Relaxed structures: Pmc21 AlGaN2(010) [wurtzite (10-10)] on P42/mmc PtS(112)

5 cells of AlGaN2(010) on 2 of PtS(112), with [001] along [1-10]; the film is strained by +0.0% and −3.4% in the plane and +1.1% along its normal. The learned potential PET-MAD placed the film on the substrate, for up to three pairs of terminations. DFT then relaxed up to 6 Å on each side of the interface, with the rest of the substrate held and the rest of the film rigid, and the same atoms of each slab alone.

The interface (40 Al, 40 Ga, 80 N, 48 Pt and 48 S atoms), relaxed in r2SCAN+rVV10:
256
Lattice="4.9164 0 0 0 15.7024 0 0 0 57.6" pbc="T T F"
S 0.08 3.811 7.199
S 2.361 7.736 7.21
S 0.08 11.662 7.199
S 2.361 15.587 7.21
Pt 1.019 1.764 7.513
Pt 1.428 5.686 7.512
Pt 1.019 9.615 7.513
Pt 1.428 13.537 7.512
Pt 3.742 0.463 8.993
Pt 3.626 4.387 8.991
Pt 3.742 8.314 8.993
Pt 3.626 12.238 8.991
S 2.486 2.386 9.092
S 4.88 6.31 9.095
S 2.486 10.238 9.092
S 4.88 14.161 9.095
S 0.01 0.881 10.976
Pt 1.26 2.822 11.001
S 2.446 4.805 10.975
Pt 1.195 6.747 11.003
S 0.01 8.732 10.976
Pt 1.26 10.673 11.001
S 2.446 12.656 10.975
Pt 1.195 14.598 11.003
Pt 3.687 1.308 12.877
S 0 3.27 12.877
Pt 3.687 5.233 12.877
S 2.458 7.196 12.877
Pt 3.687 9.159 12.877
S 0 11.122 12.877
Pt 3.687 13.084 12.877
S 2.458 15.047 12.877
S 2.458 1.731 14.794
Pt 1.229 3.694 14.794
S 0 5.657 14.794
Pt 1.229 7.62 14.794
S 2.458 9.582 14.794
Pt 1.229 11.545 14.794
S 0 13.508 14.794
Pt 1.229 15.471 14.794
S 0 0.192 16.71
Pt 3.687 2.155 16.71
S 2.458 4.117 16.71
Pt 3.687 6.08 16.71
S 0 8.043 16.71
Pt 3.687 10.006 16.71
S 2.458 11.969 16.71
Pt 3.687 13.931 16.71
Pt 1.229 0.615 18.627
S 0 2.578 18.627
Pt 1.229 4.541 18.627
S 2.458 6.504 18.627
Pt 1.229 8.466 18.627
S 0 10.429 18.627
Pt 1.229 12.392 18.627
S 2.458 14.355 18.627
S 2.458 1.039 20.543
Pt 3.687 3.001 20.543
S 0 4.964 20.543
Pt 3.687 6.927 20.543
S 2.458 8.89 20.543
Pt 3.687 10.853 20.543
S 0 12.815 20.543
Pt 3.687 14.778 20.543
Pt 1.229 1.462 22.46
S 2.458 3.425 22.46
Pt 1.229 5.388 22.46
S 0 7.351 22.46
Pt 1.229 9.313 22.46
S 2.458 11.276 22.46
Pt 1.229 13.239 22.46
S 0 15.202 22.46
S 4.907 1.901 24.365
Pt 3.63 3.832 24.419
S 2.414 5.799 24.405
Pt 3.703 7.738 24.39
S 4.905 9.728 24.362
Pt 3.65 11.685 24.404
S 2.45 13.673 24.379
Pt 3.698 15.631 24.37
Pt 1.315 10.19 26.185
S 2.486 0.389 26.266
Pt 1.217 2.32 26.297
Pt 1.152 6.238 26.301
S 2.488 8.172 26.282
S 0.022 12.128 26.292
Pt 1.191 14.129 26.261
S 4.805 4.247 26.386
S 2.375 10.569 28.171
S 2.301 2.627 28.285
S 0.037 6.63 28.294
S 0.076 14.425 28.282
Pt 3.332 0.326 28.375
Pt 3.706 4.741 28.357
Pt 3.407 8.519 28.372
Pt 4.008 12.241 28.409
N 3.209 5.698 30.326
Ga 1.331 5.799 30.315
Ga 1.362 12.063 30.33
Ga 1.352 15.202 30.345
N 3.273 12.132 30.389
N 3.251 15.29 30.42
Ga 1.417 2.657 30.481
Ga 1.461 8.922 30.525
N 3.351 8.901 30.452
N 3.256 2.648 30.726
Al 3.819 7.274 31.219
Al 3.834 10.53 31.231
Al 3.813 13.703 31.235
N 0.753 1.041 31.297
Al 3.813 1.096 31.342
Al 3.798 4.213 31.317
N 0.74 4.273 31.297
N 0.766 7.357 31.311
N 0.777 10.509 31.286
N 0.765 13.618 31.291
N 3.237 7.349 33.022
N 3.239 10.506 33.023
N 3.238 13.643 33.033
N 3.236 1.047 33.133
Al 1.381 1.067 33.094
Al 1.375 4.233 33.091
N 3.231 4.261 33.117
Al 1.376 7.348 33.107
Al 1.377 10.512 33.104
Al 1.376 13.64 33.084
N 0.841 2.651 33.963
Ga 3.819 2.655 34.003
N 0.838 5.801 33.986
Ga 3.828 5.803 34.026
N 0.846 8.935 33.967
Ga 3.824 8.925 33.985
N 0.841 12.07 33.974
Ga 3.824 12.08 33.996
N 0.843 15.193 33.978
Ga 3.832 15.195 34.025
Ga 1.37 2.649 35.844
Ga 1.37 5.79 35.844
Ga 1.37 8.93 35.844
Ga 1.37 12.071 35.844
Ga 1.37 15.211 35.844
N 3.304 2.653 35.873
N 3.304 5.794 35.873
N 3.304 8.934 35.873
N 3.304 12.075 35.873
N 3.304 15.215 35.873
N 0.783 1.075 36.803
Al 3.834 1.082 36.76
N 0.783 4.215 36.803
Al 3.834 4.222 36.76
N 0.783 7.356 36.803
Al 3.834 7.363 36.76
N 0.783 10.496 36.803
Al 3.834 10.503 36.76
N 0.783 13.637 36.803
Al 3.834 13.644 36.76
N 3.24 1.076 38.54
N 3.24 4.216 38.54
N 3.24 7.356 38.54
N 3.24 10.497 38.54
N 3.24 13.637 38.54
Al 1.374 1.082 38.583
Al 1.374 4.223 38.583
Al 1.374 7.363 38.583
Al 1.374 10.504 38.583
Al 1.374 13.644 38.583
N 0.844 2.654 39.471
Ga 3.827 2.65 39.5
N 0.844 5.794 39.471
Ga 3.827 5.791 39.5
N 0.844 8.935 39.471
Ga 3.827 8.931 39.5
N 0.844 12.075 39.471
Ga 3.827 12.072 39.5
N 0.844 15.216 39.471
Ga 3.827 15.212 39.5
Ga 1.37 2.649 41.34
Ga 1.37 5.79 41.34
Ga 1.37 8.93 41.34
Ga 1.37 12.071 41.34
Ga 1.37 15.211 41.34
N 3.304 2.653 41.369
N 3.304 5.794 41.369
N 3.304 8.934 41.369
N 3.304 12.075 41.369
N 3.304 15.215 41.369
N 0.783 1.075 42.299
Al 3.834 1.082 42.257
N 0.783 4.215 42.299
Al 3.834 4.222 42.257
N 0.783 7.356 42.299
Al 3.834 7.363 42.257
N 0.783 10.496 42.299
Al 3.834 10.503 42.257
N 0.783 13.637 42.299
Al 3.834 13.644 42.257
N 3.24 1.076 44.036
N 3.24 4.216 44.036
N 3.24 7.356 44.036
N 3.24 10.497 44.036
N 3.24 13.637 44.036
Al 1.374 1.082 44.079
Al 1.374 4.223 44.079
Al 1.374 7.363 44.079
Al 1.374 10.504 44.079
Al 1.374 13.644 44.079
N 0.844 2.654 44.967
Ga 3.827 2.65 44.996
N 0.844 5.794 44.967
Ga 3.827 5.791 44.996
N 0.844 8.935 44.967
Ga 3.827 8.931 44.996
N 0.844 12.075 44.967
Ga 3.827 12.072 44.996
N 0.844 15.216 44.967
Ga 3.827 15.212 44.996
Ga 1.357 2.651 46.844
Ga 1.357 5.792 46.844
Ga 1.357 8.932 46.844
Ga 1.357 12.073 46.844
Ga 1.357 15.213 46.844
N 3.296 2.65 46.859
N 3.296 5.79 46.859
N 3.296 8.931 46.859
N 3.296 12.071 46.859
N 3.296 15.211 46.859
Al 3.844 1.08 47.704
Al 3.844 4.22 47.704
Al 3.844 7.361 47.704
Al 3.844 10.501 47.704
Al 3.844 13.642 47.704
N 0.787 1.081 47.795
N 0.787 4.221 47.795
N 0.787 7.362 47.795
N 0.787 10.502 47.795
N 0.787 13.643 47.795
N 3.227 1.078 49.521
N 3.227 4.219 49.521
N 3.227 7.359 49.521
N 3.227 10.5 49.521
N 3.227 13.64 49.521
Al 1.371 1.079 49.642
Al 1.371 4.219 49.642
Al 1.371 7.36 49.642
Al 1.371 10.5 49.642
Al 1.371 13.641 49.642
Ga 3.991 2.648 50.221
Ga 3.991 5.789 50.221
Ga 3.991 8.929 50.221
Ga 3.991 12.07 50.221
Ga 3.991 15.21 50.221
N 0.866 2.649 50.44
N 0.866 5.789 50.44
N 0.866 8.93 50.44
N 0.866 12.07 50.44
N 0.866 15.211 50.44

The strained slab of Pmc21 AlGaN2(010) [wurtzite (10-10)] alone (40 Al, 40 Ga and 80 N atoms), relaxed in r2SCAN+rVV10:
160
Lattice="4.9164 0 0 0 15.7024 0 0 0 33.6" pbc="T T F"
N 3.304 2.649 6.778
N 3.304 5.79 6.778
N 3.304 8.93 6.778
N 3.304 12.07 6.778
N 3.304 15.211 6.778
Ga 1.513 2.649 6.984
Ga 1.513 5.789 6.984
Ga 1.513 8.93 6.984
Ga 1.513 12.07 6.984
Ga 1.513 15.211 6.984
Al 3.812 1.079 7.57
Al 3.812 4.219 7.571
Al 3.812 7.36 7.571
Al 3.812 10.5 7.57
Al 3.812 13.641 7.57
N 0.754 1.079 7.697
N 0.754 4.219 7.697
N 0.754 7.359 7.697
N 0.754 10.5 7.697
N 0.754 13.64 7.697
N 3.235 1.079 9.426
N 3.235 4.22 9.426
N 3.235 7.36 9.427
N 3.235 10.501 9.426
N 3.235 13.641 9.426
Al 1.377 1.078 9.511
Al 1.377 4.219 9.511
Al 1.377 7.359 9.511
Al 1.377 10.5 9.511
Al 1.377 13.64 9.511
N 0.833 2.648 10.363
Ga 3.812 2.65 10.372
N 0.833 5.789 10.362
Ga 3.812 5.79 10.372
N 0.833 8.93 10.362
Ga 3.812 8.931 10.372
N 0.833 12.07 10.362
Ga 3.812 12.071 10.372
N 0.833 15.211 10.362
Ga 3.812 15.211 10.372
Ga 1.365 2.648 12.226
Ga 1.365 5.789 12.226
Ga 1.365 8.929 12.226
Ga 1.365 12.07 12.226
Ga 1.365 15.21 12.226
N 3.299 2.653 12.254
N 3.299 5.793 12.254
N 3.299 8.934 12.254
N 3.299 12.074 12.254
N 3.299 15.215 12.254
Al 3.829 1.081 13.142
Al 3.829 4.222 13.142
Al 3.829 7.362 13.142
Al 3.829 10.503 13.142
Al 3.829 13.643 13.142
N 0.778 1.074 13.184
N 0.778 4.215 13.184
N 0.778 7.355 13.184
N 0.778 10.495 13.184
N 0.778 13.636 13.184
N 3.235 1.075 14.921
N 3.235 4.215 14.921
N 3.235 7.356 14.921
N 3.235 10.496 14.921
N 3.235 13.637 14.921
Al 1.369 1.081 14.964
Al 1.369 4.222 14.964
Al 1.369 7.362 14.964
Al 1.369 10.503 14.964
Al 1.369 13.643 14.964
Ga 3.822 2.65 15.881
N 0.839 2.653 15.852
N 0.839 5.793 15.852
Ga 3.822 5.79 15.881
N 0.839 8.934 15.852
Ga 3.822 8.93 15.881
N 0.839 12.074 15.852
Ga 3.822 12.071 15.881
N 0.839 15.215 15.852
Ga 3.822 15.211 15.881
Ga 1.365 2.648 17.722
Ga 1.365 5.789 17.722
Ga 1.365 8.929 17.722
Ga 1.365 12.07 17.722
Ga 1.365 15.21 17.722
N 3.299 2.653 17.75
N 3.299 5.793 17.75
N 3.299 8.934 17.75
N 3.299 12.074 17.75
N 3.299 15.215 17.75
Al 3.829 1.081 18.638
Al 3.829 4.222 18.638
Al 3.829 7.362 18.638
Al 3.829 10.503 18.638
Al 3.829 13.643 18.638
N 0.778 1.074 18.68
N 0.778 4.215 18.68
N 0.778 7.355 18.68
N 0.778 10.495 18.68
N 0.778 13.636 18.68
N 3.235 1.075 20.417
N 3.235 4.215 20.417
N 3.235 7.356 20.417
N 3.235 10.496 20.417
N 3.235 13.637 20.417
Al 1.369 1.081 20.46
Al 1.369 4.222 20.46
Al 1.369 7.362 20.46
Al 1.369 10.503 20.46
Al 1.369 13.643 20.46
N 0.839 2.653 21.348
N 0.839 5.793 21.348
N 0.839 8.934 21.348
N 0.839 12.074 21.348
N 0.839 15.215 21.348
Ga 3.822 2.65 21.377
Ga 3.822 5.79 21.377
Ga 3.822 8.93 21.377
Ga 3.822 12.071 21.377
Ga 3.822 15.211 21.377
N 3.291 2.649 23.241
Ga 1.351 2.651 23.225
Ga 1.351 5.791 23.225
N 3.291 5.789 23.241
Ga 1.351 8.931 23.225
N 3.291 8.93 23.241
Ga 1.351 12.072 23.225
N 3.291 12.07 23.241
Ga 1.351 15.213 23.225
N 3.291 15.211 23.241
Al 3.839 1.079 24.085
Al 3.839 4.219 24.085
Al 3.839 7.36 24.085
Al 3.839 10.5 24.085
Al 3.839 13.641 24.085
N 0.782 1.08 24.177
N 0.782 4.221 24.177
N 0.782 7.361 24.177
N 0.782 10.502 24.177
N 0.782 13.642 24.177
N 3.222 1.078 25.902
N 3.222 4.218 25.902
N 3.222 7.359 25.902
N 3.222 10.499 25.902
N 3.222 13.639 25.902
Al 1.366 1.078 26.023
Al 1.366 4.218 26.023
Al 1.366 7.359 26.023
Al 1.366 10.499 26.023
Al 1.366 13.64 26.023
Ga 3.986 2.648 26.602
Ga 3.986 5.788 26.602
Ga 3.986 8.929 26.602
Ga 3.986 12.069 26.602
Ga 3.986 15.21 26.602
N 0.861 2.648 26.822
N 0.861 5.788 26.822
N 0.861 8.929 26.822
N 0.861 12.069 26.822
N 0.861 15.21 26.822
